Relaxed crystal structures

NdRu2B2 (Fddd), relaxed in r2SCAN:
{"group": "Fddd", "origin": 2, "cell": {"a": 6.522, "b": 9.107, "c": 9.964}, "sites": [["Nd", "8a", 0.125, 0.125, 0.125], ["Ru", "16g", 0.125, 0.125, 0.4881], ["B", "16f", 0.125, 0.4427, 0.125]]}

Mo2B3 (P63/mmc), relaxed in r2SCAN:
{"group": "P6_3/mmc", "cell": {"a": 2.936, "c": 13.734}, "sites": [["Mo", "4f", "1/3", "2/3", 0.6406], ["B", "2c", "1/3", "2/3", 0.25], ["B", "4f", "1/3", "2/3", 0.0228]]}

NdRu3B2 (P6/mmm), relaxed in r2SCAN:
{"group": "P6/mmm", "cell": {"a": 5.538, "c": 3.029}, "sites": [["Nd", "1a", 0, 0, 0], ["Ru", "3g", 0.5, 0, 0.5], ["B", "2c", "1/3", "2/3", 0]]}

YRu4Sn6 (I-42m), relaxed in r2SCAN:
{"group": "I-42m", "cell": {"a": 6.868, "c": 9.807}, "sites": [["Y", "2a", 0, 0, 0], ["Ru", "8i", 0.1741, 0.1741, 0.4227], ["Sn", "4c", 0, 0.5, 0], ["Sn", "8i", 0.1744, 0.1744, 0.7064]]}
